Relaxed point defects in SnSi2O6 (C2/c)

Each is one defect in a periodic cell, named by the atoms that it adds and removes. Nearby atoms may have rearranged, and its site needn't be the most stable one. Unless it was free, the lattice is the bulk crystal's, which may come from another functional.

One interstitial Se atom (O48SeSi16Sn8, charge -2), loosely relaxed in r2SCAN:
73
Lattice="-9.7028 0 0.0062 -1.7914 8.9182 5.0464 1.7914 8.9182 -5.0464" pbc="T T T"
O -7.037 8.27 -4.328
Si -1.608 8.14 -3.877
Si -5.422 8.272 -3.826
Sn 1.31 9.836 -3.822
O -0.204 11.091 -3.507
O -4.911 6.807 -3.438
O -0.061 8.285 -3.266
O -2.616 8.832 -2.814
O -5.387 9.11 -2.43
O -0.592 4.455 -2.288
O -0.578 13.482 -2.311
O -7.868 9.387 -1.888
O -3.072 13.99 -1.785
O -3.069 5.066 -1.741
O -2.918 11.142 -1.544
O -7.766 6.749 -1.422
Si -2.566 9.582 -1.38
Si -7.343 5.225 -1.275
Si -7.277 14.203 -1.256
Sn -4.404 3.479 -1.226
Si -1.513 5.156 -1.169
Sn 0.391 7.945 -1.241
Si -6.349 9.651 -1.247
Sn -4.414 12.402 -1.245
Si -1.526 14.164 -1.183
O -1.08 6.665 -0.977
O -5.932 11.176 -0.976
O -1.089 15.688 -1.013
O -1.07 9.308 -0.796
O -5.679 14.051 -0.762
O -5.775 5.081 -0.707
O -5.677 2.192 -0.528
Se -9.073 11.479 -0.433
O -3.535 8.932 -0.25
O -8.266 4.518 -0.134
O -6.336 8.839 0.148
O -8.057 13.845 0.094
O -1.439 4.368 0.237
O -1.583 13.437 0.246
O -8.821 8.292 0.749
O -3.935 3.893 0.773
O -4.016 12.741 0.761
O -8.694 2.201 1.012
O -3.792 6.648 1.018
O -3.77 15.515 0.996
Si -3.378 8.186 1.177
Si -8.244 3.71 1.265
Sn -5.314 5.425 1.272
Si -7.262 8.181 1.321
Sn -10.108 10.005 1.271
Si -8.239 12.571 1.314
Si -2.456 12.622 1.336
Sn -5.352 14.354 1.279
Si -2.398 3.711 1.364
O -6.827 6.652 1.53
O -2.081 11.088 1.519
O -1.833 8.328 1.737
O -6.672 3.846 1.817
O -6.623 12.798 1.847
O -4.326 8.884 2.294
O -8.424 11.079 2.259
O -9.189 13.455 2.337
O -9.148 4.35 2.452
O -7.195 8.964 2.717
O -9.513 6.75 3.337
O -9.821 9.53 3.267
O -4.646 11.197 3.53
Sn -11.022 7.951 3.734
Si -4.272 9.657 3.705
Si -8.184 9.915 3.655
O -2.717 9.524 4.289
O -5.188 8.924 4.814
O -8.22 8.892 5.036

One interstitial Se atom (O48SeSi16Sn8), loosely relaxed in r2SCAN:
73
Lattice="-9.7028 0 0.0062 -1.7914 8.9182 5.0464 1.7914 8.9182 -5.0464" pbc="T T T"
O -4.524 8.927 -4.76
Si -1.574 8.212 -3.807
O -6.892 8.349 -3.817
Sn -8.357 9.896 -3.725
O -0.178 11.101 -3.553
Si -5.246 8.285 -3.479
O -4.822 6.764 -3.298
O -0.057 8.43 -3.15
O -2.546 8.872 -2.69
O -0.504 4.597 -2.357
O -0.581 13.362 -2.347
O -5.252 9.145 -2.125
O -3.144 13.912 -1.872
O -3.018 5.04 -1.81
O -7.884 9.545 -1.684
O -2.839 11.229 -1.535
O -7.749 6.66 -1.435
Si -7.293 14.032 -1.391
Si -1.6 14.136 -1.364
Sn -4.372 3.452 -1.297
Si -7.328 5.114 -1.338
Si -2.453 9.696 -1.297
Sn -4.424 12.374 -1.279
Si -1.476 5.221 -1.215
Sn -9.249 7.955 -1.198
O -5.91 2.228 -1.061
Si -6.345 9.702 -1.054
O -1.095 6.756 -0.983
O -5.763 5.006 -0.783
O -5.963 11.236 -0.814
O -5.745 13.997 -0.753
O -0.894 9.547 -0.715
O -8.194 13.289 -0.258
O -8.255 4.399 -0.23
O -3.409 9.081 -0.158
O -1.451 13.554 0.145
O -1.427 4.411 0.179
O -6.322 8.83 0.298
O -3.937 3.845 0.691
O -3.892 12.805 0.707
O -3.894 6.708 0.822
O -8.825 8.267 0.789
Se -9.495 15.613 0.849
O -8.561 2.067 0.959
O -8.538 11.009 1.03
O -3.723 15.591 1.005
Si -8.175 3.601 1.163
Sn -5.325 5.398 1.19
Si -3.418 8.191 1.184
Si -8.15 12.551 1.177
Sn -5.248 14.354 1.242
Si -2.381 3.702 1.274
Sn -10.141 9.883 1.294
Si -2.325 12.743 1.274
Si -7.275 8.095 1.387
O -6.879 6.554 1.515
O -1.85 11.236 1.452
O -6.631 3.744 1.74
O -1.823 8.327 1.712
O -6.606 12.771 1.765
O -9.118 4.219 2.314
O -4.297 8.924 2.327
O -9.126 13.21 2.312
O -7.232 8.833 2.815
O -9.495 6.604 3.262
O -9.728 9.449 3.298
O -3.163 6.77 3.47
Sn -1.399 7.75 3.635
O -4.591 11.197 3.565
Si -4.201 9.653 3.762
Si -8.167 9.62 3.877
O -2.65 9.456 4.36
O -5.176 9.004 4.884

One interstitial Se atom (O48SeSi16Sn8, charge +2), loosely relaxed in r2SCAN:
73
Lattice="-9.7028 0 0.0062 -1.7914 8.9182 5.0464 1.7914 8.9182 -5.0464" pbc="T T T"
O -4.462 8.817 -4.829
O -6.973 8.272 -4.292
Si -1.508 8.28 -3.837
Sn -8.284 9.878 -3.764
Si -5.419 8.131 -3.71
O -5.015 6.599 -3.517
O -0.102 11.11 -3.497
O 0.035 8.303 -3.274
O -2.476 8.853 -2.7
O -0.552 4.527 -2.295
O -5.361 8.921 -2.31
O -0.687 13.421 -2.316
O -3.057 5.097 -1.781
O -7.88 9.465 -1.765
O -3.168 14.134 -1.67
O -7.717 6.69 -1.505
O -2.845 11.2 -1.512
Sn -4.367 3.449 -1.29
Si -7.325 5.154 -1.321
Sn -9.239 7.922 -1.259
Si -2.429 9.661 -1.296
Si -7.378 13.995 -1.279
Si -1.496 5.22 -1.178
Si -6.321 9.56 -1.188
Sn -4.448 12.291 -1.194
Si -1.483 14.142 -1.13
O -5.882 2.233 -0.999
O -1.106 6.763 -1.047
O -5.941 11.078 -0.912
O -1.072 15.661 -0.939
O -5.741 5.035 -0.76
O -0.863 9.524 -0.723
O -5.839 13.778 -0.658
O -3.369 8.957 -0.189
O -8.342 13.324 -0.17
O -8.218 4.526 -0.126
O -1.462 4.467 0.243
O -6.27 8.721 0.198
O -1.477 13.311 0.23
O -3.935 3.778 0.728
O -8.789 8.217 0.773
O -3.943 12.771 0.772
O -3.796 15.677 0.767
O -8.516 2.13 1.001
O -3.805 6.651 1.073
O -8.562 10.985 1.081
Si -8.182 3.672 1.236
Sn -5.234 5.311 1.181
Si -3.34 8.178 1.222
Si -8.219 12.542 1.237
Si -2.364 3.697 1.337
Si -7.25 8.153 1.318
Sn -0.457 9.854 1.281
Sn -5.308 14.295 1.282
Si -2.382 12.613 1.375
O -1.968 11.087 1.568
O -6.671 6.656 1.741
O -6.619 3.851 1.849
O -1.77 8.266 1.803
O -6.65 12.721 1.797
O -4.226 8.982 2.316
O -9.172 4.286 2.36
O -9.167 13.224 2.361
O -7.149 8.862 2.793
O -9.66 9.469 3.274
O -4.532 11.291 3.529
O -9.518 6.623 3.552
Se -6.005 7.001 3.693
Si -4.132 9.761 3.72
Sn -10.999 7.902 3.808
Si -8.135 9.644 3.888
O -2.608 9.534 4.324
O -5.143 9.133 4.871

One interstitial Se atom (O48SeSi16Sn8, charge +4), loosely relaxed in r2SCAN:
73
Lattice="-9.7028 0 0.0062 -1.7914 8.9182 5.0464 1.7914 8.9182 -5.0464" pbc="T T T"
O -4.537 8.897 -4.853
O -7.027 8.366 -4.337
Si -1.595 8.122 -3.863
Sn 1.2 9.731 -3.905
Si -5.458 8.134 -3.775
O -5.096 6.593 -3.615
O -7.009 11.126 -3.39
O -0.105 11.093 -3.287
O -0.036 8.221 -3.207
O -2.544 8.818 -2.737
O -0.563 4.539 -2.322
O -5.364 8.852 -2.322
O -0.538 13.472 -2.34
O -3.104 5.016 -1.753
O -3.018 14.088 -1.843
O -8.032 9.545 -1.714
O -2.948 11.201 -1.585
O -7.854 6.553 -1.478
Si -2.452 9.711 -1.421
Se -7.646 11.141 -1.401
Sn -4.424 3.448 -1.259
Si -7.396 5.025 -1.318
Si -7.25 14.315 -1.303
Si -1.545 5.103 -1.166
Sn 0.319 7.734 -1.207
Sn -4.288 12.597 -1.245
Si -1.458 14.207 -1.232
O -5.957 2.25 -1.094
O -1.061 15.747 -1.087
O -1.247 6.654 -0.875
O -5.82 4.987 -0.756
Si -5.326 9.284 -0.819
O -5.858 10.924 -0.849
O -0.989 9.454 -0.737
O -5.73 13.988 -0.71
O -3.689 9.102 -0.289
O -8.283 4.197 -0.219
O -8.226 13.575 -0.221
O -1.446 4.224 0.181
O -1.46 13.428 0.175
O -6.207 8.58 0.258
O -8.526 11.162 0.6
O -8.791 8.322 0.693
O -3.935 12.749 0.746
O -3.964 3.797 0.76
O -3.83 6.681 0.833
O -3.793 15.526 0.964
Sn -5.299 5.407 1.195
Si -3.396 8.153 1.205
Sn -10.118 9.916 1.206
Si -8.19 12.726 1.154
Si -8.215 3.75 1.303
Si -2.346 12.69 1.31
Sn -5.306 14.332 1.321
Si -2.404 3.673 1.358
Si -7.278 8.02 1.359
O -1.896 11.157 1.431
O -6.943 6.47 1.547
O -1.832 8.361 1.661
O -6.657 3.775 1.845
O -6.658 12.751 1.752
O -4.334 8.855 2.291
O -9.215 13.148 2.305
O -9.119 4.576 2.351
O -7.203 8.898 2.701
O -9.695 9.585 3.184
O -9.416 6.915 3.515
O -4.682 11.188 3.479
Sn -1.328 8.017 3.686
Si -4.283 9.67 3.68
Si -8.126 9.632 3.81
O -2.68 9.591 4.209
O -5.129 8.991 4.879

One interstitial Se atom (O48SeSi16Sn8, charge -1, atomic moments summing to 0.7 μB), loosely relaxed in r2SCAN:
73
Lattice="-9.7028 0 0.0062 -1.7914 8.9182 5.0464 1.7914 8.9182 -5.0464" pbc="T T T"
O -4.622 8.945 -5.022
O -7.034 8.302 -4.309
Si -1.592 8.151 -3.86
Si -5.418 8.281 -3.818
Sn 1.312 9.854 -3.795
O -4.917 6.801 -3.478
O -0.227 11.083 -3.497
O -0.043 8.298 -3.248
O -2.595 8.826 -2.782
O -5.39 9.094 -2.408
O -0.572 4.471 -2.301
O -0.589 13.46 -2.311
O -7.887 9.444 -1.806
O -3.083 13.992 -1.773
O -3.061 5.071 -1.75
O -7.764 6.718 -1.509
O -2.913 11.136 -1.513
Si -2.561 9.577 -1.351
Si -7.339 5.196 -1.288
Sn -4.406 3.506 -1.238
Si -1.504 5.149 -1.171
Sn 0.403 7.905 -1.247
Si -6.325 9.638 -1.217
Sn -4.419 12.396 -1.236
Si -7.285 14.232 -1.245
Si -1.534 14.172 -1.192
O -1.081 6.659 -0.951
O -1.088 15.687 -1.001
O -5.942 11.169 -0.931
O -1.051 9.305 -0.754
O -5.815 2.287 -0.682
O -5.769 5.099 -0.717
O -5.703 14.039 -0.733
Se -9.094 11.529 -0.567
O -3.528 8.918 -0.23
O -8.269 4.542 -0.125
O -8.126 13.835 0.081
O -1.452 4.347 0.227
O -6.311 8.816 0.17
O -1.513 13.373 0.213
O -8.806 8.346 0.73
O -3.962 3.876 0.768
O -3.986 12.762 0.754
O -8.706 2.224 1.045
O -3.736 15.521 1.007
O -3.797 6.636 1.052
Si -3.384 8.175 1.2
Sn -10.136 9.974 1.242
Si -8.254 3.735 1.275
Si -2.419 3.7 1.35
Sn -5.333 5.425 1.275
Si -7.253 8.172 1.333
Si -8.2 12.556 1.282
Si -2.432 12.63 1.329
Sn -5.322 14.373 1.285
O -6.868 6.63 1.518
O -2.048 11.096 1.511
O -6.68 3.844 1.83
O -1.831 8.326 1.755
O -6.608 12.797 1.819
O -8.381 10.956 1.983
O -4.321 8.887 2.314
O -9.172 13.321 2.37
O -9.155 4.397 2.455
O -7.187 8.921 2.749
O -9.817 9.561 3.257
O -9.503 6.794 3.39
O -4.67 11.2 3.54
Si -4.275 9.666 3.722
Si -8.192 9.87 3.651
Sn -1.333 7.978 3.752
O -2.718 9.539 4.307
O -5.192 8.943 4.838

One interstitial Se atom (O48SeSi16Sn8, charge +3, atomic moments summing to 0.8 μB), loosely relaxed in r2SCAN:
73
Lattice="-9.7028 0 0.0062 -1.7914 8.9182 5.0464 1.7914 8.9182 -5.0464" pbc="T T T"
O -4.467 8.79 -4.823
O -6.98 8.275 -4.281
Si -1.52 8.268 -3.825
Sn -8.283 9.877 -3.756
Si -5.431 8.133 -3.684
O -5.023 6.601 -3.483
O -0.133 11.074 -3.514
O 0.02 8.277 -3.276
O -2.49 8.855 -2.705
O -0.554 4.522 -2.302
O -5.374 8.95 -2.297
O -0.682 13.407 -2.316
O -3.054 5.07 -1.759
O -7.898 9.471 -1.756
O -3.151 14.206 -1.673
O -7.708 6.697 -1.497
O -2.846 11.207 -1.514
Sn -4.369 3.424 -1.289
Si -7.321 5.156 -1.337
Sn -9.244 7.912 -1.251
Si -2.436 9.663 -1.293
Si -7.35 14.046 -1.299
Si -1.485 5.202 -1.165
Si -6.341 9.59 -1.177
Sn -4.451 12.289 -1.196
Si -1.454 14.144 -1.127
O -5.896 2.233 -0.978
O -1.113 6.751 -1.046
O -5.979 11.123 -0.907
O -1.079 15.674 -0.947
O -5.733 5.03 -0.778
O -0.872 9.513 -0.724
O -5.751 13.947 -0.713
O -3.384 8.972 -0.178
O -8.265 13.343 -0.177
O -8.202 4.527 -0.134
O -1.445 4.435 0.247
O -6.276 8.757 0.217
O -1.472 13.309 0.227
O -3.931 3.757 0.725
O -3.865 15.678 0.724
O -8.789 8.21 0.788
O -3.949 12.785 0.757
O -8.518 2.136 1.016
O -3.783 6.621 1.034
Sn -5.221 5.295 1.15
O -8.569 10.988 1.063
Si -8.173 3.678 1.229
Si -3.332 8.148 1.205
Si -8.213 12.541 1.223
Si -2.362 3.676 1.338
Si -7.254 8.183 1.333
Sn -0.467 9.861 1.278
Sn -5.334 14.269 1.329
Si -2.386 12.61 1.369
O -1.993 11.078 1.554
O -6.607 6.699 1.809
O -1.777 8.271 1.804
O -6.64 12.695 1.789
O -6.605 3.867 1.853
O -9.16 13.235 2.339
O -9.139 4.317 2.359
O -4.266 8.848 2.354
O -7.159 8.854 2.827
O -9.673 9.488 3.278
O -9.508 6.665 3.539
O -4.556 11.241 3.497
Se -5.971 7.01 3.706
Si -4.126 9.729 3.705
Sn -11.002 7.922 3.812
Si -8.159 9.649 3.913
O -2.614 9.534 4.323
O -5.15 9.028 4.819

One interstitial Se atom (O96SeSi32Sn16, charge +1, atomic moments summing to 0.7 μB), relaxed in r2SCAN:
145
Lattice="11.4942 0 -5.0526 7.9113 -8.9182 5.0402 -7.9113 -8.9182 -5.0402" pbc="T T T"
O 4.479 -9.54 -9.356
Sn 3.171 -7.94 -8.819
O 1.8 -9.527 -8.301
O -0.725 -8.997 -7.723
O 6.089 -8.9 -7.377
O 8.522 -4.022 -6.875
O 8.431 -12.724 -6.839
O 3.592 -8.322 -6.823
O 3.763 -11.1 -6.584
O 8.612 -6.703 -6.593
Si 4.185 -12.625 -6.366
Si 9.023 -8.228 -6.376
Sn 7.09 -14.295 -6.311
Sn 2.246 -9.889 -6.29
Si -0.672 -8.167 -6.335
Sn 7.087 -5.506 -6.311
Si 5.157 -8.233 -6.24
O 0.69 -11.084 -6.079
O 5.57 -6.71 -6.024
O 5.747 -12.726 -5.78
O 0.897 -8.309 -5.782
O 5.647 -4.034 -5.743
O 3.244 -13.305 -5.237
O -1.613 -8.854 -5.222
O 8.089 -8.893 -5.239
O 3.167 -4.432 -5.228
O 10.036 -13.433 -4.863
O 5.191 -9.044 -4.852
O 10.081 -4.545 -4.851
O -4.514 -8.98 -4.847
O 7.541 -13.998 -4.304
O 2.683 -9.558 -4.293
O 12.379 -9.53 -4.316
O 7.564 -5.017 -4.331
O 7.647 -2.129 -4.25
O 12.613 -15.656 -4.067
O -1.968 -11.218 -4.083
O 12.543 -6.729 -4.065
O 7.726 -11.211 -4.03
O 2.878 -6.767 -4.03
Si 12.973 -14.117 -3.854
Si 12.983 -5.204 -3.85
Si 3.283 -14.116 -3.845
Sn 6.192 -12.417 -3.773
Si -1.564 -9.693 -3.848
Si 8.132 -9.682 -3.835
Sn 1.34 -7.971 -3.781
Sn 11.009 -7.94 -3.797
Si 3.259 -5.232 -3.831
Sn 6.155 -3.528 -3.789
Si 8.166 -0.622 -3.823
Si 9.109 -14.121 -3.729
Si -5.449 -9.684 -3.731
Si 4.246 -9.697 -3.714
Si -0.578 -5.231 -3.736
Si 9.117 -5.197 -3.728
O 4.706 -2.231 -3.565
O 9.55 -15.644 -3.51
O -5.044 -11.215 -3.539
O 4.65 -11.222 -3.48
O -0.196 -6.766 -3.535
O 9.479 -6.735 -3.513
O 4.844 -13.997 -3.26
O 0 -9.557 -3.269
O 9.698 -9.538 -3.262
O 4.826 -5.08 -3.253
O 12.006 -13.468 -2.731
O 2.351 -13.423 -2.712
O -2.508 -9.039 -2.711
O 7.197 -8.979 -2.717
O 2.335 -4.539 -2.706
O 12.054 -4.515 -2.719
O 13.954 -8.667 -2.399
O 9.147 -4.363 -2.351
O -0.56 -13.303 -2.333
O 9.146 -13.309 -2.337
O 4.295 -8.859 -2.339
O -0.49 -4.429 -2.341
O 6.641 -12.769 -1.774
O 1.786 -8.308 -1.782
O 11.462 -8.282 -1.794
O 6.65 -3.83 -1.816
O 6.834 -15.564 -1.538
O 1.995 -11.084 -1.487
O 11.658 -11.145 -1.524
O 6.828 -6.635 -1.545
O 16.574 -6.539 -1.55
O 1.981 -2.188 -1.54
Sn 5.303 -14.354 -1.274
Si 12.02 -12.691 -1.319
Si 2.389 -12.622 -1.319
Se 15.004 -10.735 -1.256
Sn 0.439 -9.889 -1.272
Sn 10.142 -9.896 -1.26
Si 7.24 -8.167 -1.327
Si 17.004 -8.054 -1.332
Sn 5.293 -5.434 -1.255
Si 2.386 -3.717 -1.322
Si 3.355 -17.086 -1.198
Si -1.501 -12.624 -1.203
Si 8.209 -12.635 -1.205
Si 3.354 -8.165 -1.229
Si 12.999 -8.06 -1.207
Si -1.429 -3.767 -1.209
Si 8.207 -3.703 -1.209
O 3.768 -15.555 -0.983
O -1.079 -11.1 -0.984
O 8.612 -11.105 -0.986
O 3.759 -6.642 -0.998
O 13.432 -6.545 -0.997
O -1.065 -2.223 -1.004
O 3.955 -3.848 -0.754
O 3.946 -12.751 -0.715
O -0.907 -8.32 -0.74
O 8.799 -8.305 -0.74
O 1.449 -13.285 -0.179
O 6.297 -8.844 -0.198
O 1.45 -4.396 -0.191
O 16.047 -8.644 -0.13
O 8.259 -13.458 0.178
O 3.407 -8.983 0.165
O 13.075 -8.861 0.19
O 8.243 -4.506 0.182
O 5.768 -13.998 0.725
O 10.606 -9.527 0.73
O 5.751 -5.078 0.731
O 5.889 -11.147 1.038
O 10.775 -6.724 0.987
Si 6.334 -9.621 1.212
Sn 4.404 -3.499 1.245
Sn 4.438 -12.444 1.258
Si 2.432 -9.551 1.298
Si 12.172 -9.623 1.303
Sn 9.253 -7.947 1.257
Si 7.313 -5.198 1.317
O 7.732 -6.723 1.527
O 2.95 -11.057 1.711
O 3.032 -13.939 1.802
O 7.901 -9.526 1.784
O 3.056 -5.08 1.775
O 5.433 -8.86 2.327
O 12.21 -8.849 2.714
O 9.708 -8.305 3.255
Sn 8.364 -9.893 3.774
O 7.045 -8.28 4.311
